Relaxed structures from a DFT study of an O vacancy near the interface of amorphous HfO2 on amorphous SiO2

They can include metastable forms and reference structures, such as a clean host or a free molecule. Learned potentials proposed many of the starting structures, and made any amorphous part.

A reaction's end (H2Hf40O149Si35, charge +2), relaxed in HSE06:
226
Lattice="11 0 0 0 11 0 0 0 24.3671" pbc="T T T"
O 7.022 3.607 0.126
Hf 7.993 7.331 0.097
Si 8.009 2.304 0.173
Hf 3.24 10.673 0.254
O 0.76 8.566 0.487
O 1.133 3.255 0.585
O 7.055 1.161 0.908
Hf 4.297 7.524 0.927
O 9.319 2.757 1.06
Hf 10.558 4.641 1.119
O 6.21 8.02 1.249
O 8.693 5.715 1.307
Hf 10.768 10.159 1.254
O 1.511 0.171 1.364
O 8.996 8.621 1.457
Hf 7.305 10.031 1.52
O 3.921 0.796 1.873
O 3.424 9.214 1.874
O 9.113 0.112 2.005
Hf 2.2 2.07 2.053
O 4.159 3.249 2.399
O 0.541 5.877 2.38
O 3.327 6.636 2.485
Hf 5.654 1.855 2.56
O 7.373 2.894 2.891
Hf 7.756 4.879 2.948
O 5.82 10.749 2.882
O 0.182 9.002 3.008
O 0.25 1.677 3.067
Hf 9.272 1.881 3.094
O 9.737 4.138 3.214
Hf 1.606 7.546 3.314
O 1.788 3.643 3.408
O 5.803 5.419 3.398
O 7.624 9.242 3.405
Hf 3.777 4.883 3.541
Hf 9.33 8.241 3.54
Hf 3.657 10.412 3.502
O 2.566 1.027 3.933
O 8.155 6.616 3.991
O 8.267 0.602 4.414
Hf 0.296 4.941 4.383
O 2.744 8.744 4.5
O 5.502 1.649 4.56
O 10.821 7.004 4.596
O 2.121 5.96 4.668
Hf 6.639 10.241 4.845
Hf 1.124 1.984 4.992
O 9.959 2.422 5.228
O 7.431 4.413 5.181
O 4.636 10.264 5.223
O 3.935 3.925 5.335
Hf 6.477 6.336 5.281
O 6.107 8.299 5.378
O 9.312 8.937 5.507
O 4.472 6.371 5.604
O 0.325 0.223 5.816
O 1.262 3.833 5.87
Hf 9.25 0.369 6.153
Hf 4.573 2.198 6.196
O 10.078 5.187 6.162
Hf 4.13 8.447 6.178
Hf 8.747 3.675 6.391
O 2.566 1.635 6.536
Hf 9.866 7.243 6.489
Hf 2.793 5.229 6.579
O 7.341 10.668 6.714
O 7.835 6.574 6.898
O 8.411 1.861 7.181
O 0.561 8.037 7.208
O 2.846 9.836 7.305
Hf 0.872 10.031 7.339
O 4.936 0.658 7.537
O 6.003 2.94 7.51
O 3.224 7.059 7.573
O 9.887 10.45 7.904
O 3.429 3.765 7.978
O 1.247 5.568 7.969
O 5.1 8.818 7.954
Hf 6.822 0.967 8.229
Hf 2.056 2.145 8.375
O 8.746 4.206 8.449
O 5.576 5.774 8.405
O 0.337 3.014 8.565
O 1.103 0.378 8.857
Hf 7.625 6.077 8.864
O 9.655 6.687 8.888
Hf 1.777 7.342 8.984
Hf 4.064 10.431 8.957
Hf 10.708 4.784 9.062
Hf 5.146 3.91 9.174
Hf 4.817 7.466 9.398
O 8.518 1.167 9.62
O 3.503 1.46 9.583
O 0.482 8.866 9.639
O 6.144 10.513 9.592
O 6.917 7.68 9.747
O 3.172 8.73 9.665
Hf 10.223 10.961 9.865
O 6.099 2.255 10.031
O 6.907 4.64 10.175
O 3.29 6.255 10.187
Hf 8.103 3.025 10.347
O 0.759 6.031 10.442
H 1.33 3.354 10.613
O 9.125 9.374 10.663
O 9.902 3.898 10.826
Hf 10.31 7.661 10.787
O 3.956 3.832 10.934
Hf 7.095 9.399 10.965
H 1.74 2.945 11.118
O 10.701 1.224 11.316
O 5.138 8.455 11.293
O 4.012 10.759 11.357
Hf 4.324 1.807 11.496
Hf 2.555 5.155 11.666
O 8.821 6.642 11.716
O 7.41 10.935 12.143
Si 4.226 9.423 12.245
O 8.268 2.414 12.36
O 0.368 7.708 12.436
O 2.661 2.14 12.525
Hf 10.351 2.727 12.498
O 5.742 1.849 12.865
O 7.214 8.198 12.93
Si 7.222 1.258 13.012
O 0.872 4.335 13.01
O 2.965 8.75 12.99
O 3.462 5.959 13.168
Si 8.33 7.014 13.189
O 5.253 9.806 13.474
O 1.859 10.909 13.605
Si 1.919 1.489 13.821
O 0.396 1.965 13.96
O 7.721 5.776 14.024
Si 0.038 7.605 14.004
O 9.431 7.74 14.123
Si 6.225 8.728 14.169
Si 2.198 9.491 14.238
O 9.673 4.119 14.305
O 7.688 0.984 14.53
Si 0.281 4.635 14.533
Si 4.362 6.12 14.51
O 5.409 7.383 14.518
O 5.08 4.674 14.681
O 0.442 6.213 14.701
O 0.86 8.76 14.741
O 2.829 1.882 15.069
Si 8.375 4.788 15.133
O 7.23 9.444 15.208
O 3.158 9.622 15.505
O 7.232 3.822 15.747
Si 7.879 10.883 15.698
O 0.735 3.961 15.908
O 3.511 6.353 15.872
Si 5.615 3.914 16.02
O 9.434 10.935 16.162
O 4.993 2.448 16.304
O 9.095 5.562 16.335
Si 3.461 1.966 16.541
O 0.453 1.473 16.9
O 7.108 0.268 17.049
Si 3.453 10 17.037
Si 0.982 2.995 17.195
O 5.019 9.823 17.229
O 3.234 0.571 17.303
O 5.099 4.802 17.284
Si 4.213 6.168 17.333
Si 10.145 0.668 17.437
O 2.585 3.025 17.398
O 5.295 7.319 17.63
Si 8.968 5.743 17.942
O 2.625 9.039 18.015
Si 6.267 10.345 18.057
O 9.253 1.806 18.193
O 7.652 6.542 18.268
O 0.233 3.478 18.548
O 3.083 6.398 18.462
O 10.251 6.554 18.456
O 7.028 9.015 18.579
O 10.46 10.561 18.573
O 8.774 4.32 18.654
Si 6.482 7.501 18.702
Si 9.728 3.099 19.052
Si 2.663 7.846 19.108
O 5.945 0.232 19.355
O 1.213 7.69 19.724
Si 10.688 7.243 19.846
Si 9.897 10.189 20.051
O 5.993 7.098 20.191
O 9.838 8.583 20.178
O 3.691 8.295 20.287
O 8.424 10.791 20.299
Si 6.978 0.447 20.573
O 9.599 2.864 20.658
O 7.132 2.029 20.794
O 10.463 6.161 21.041
O 10.894 10.849 21.149
Si 4.761 7.463 21.177
Si 8.286 2.798 21.61
O 3.971 6.169 21.736
O 6.324 10.797 21.883
O 7.734 4.255 22.031
O 5.4 8.37 22.375
O 1.01 7.478 22.529
Si 0.397 0.264 22.611
O 0.939 1.806 22.62
Si 10.642 6.551 22.607
O 2.555 4.037 22.799
O 5.156 4.106 22.764
Si 3.846 5.05 22.914
O 8.513 1.996 23.024
Si 6.094 9.697 23.002
O 1.706 10.223 22.965
O 9.384 7.4 23.113
Si 6.642 4.545 23.198
Si 1.891 2.758 23.54
Si 1.586 8.597 23.492
O 6.713 6.076 23.624
O 10.803 5.333 23.669
O 7.457 9.343 23.828
O 10.395 10.912 23.799
O 3.159 8.536 23.867
O 2.971 1.746 24.213
O 5.165 10.323 24.177
O 3.877 5.842 24.318
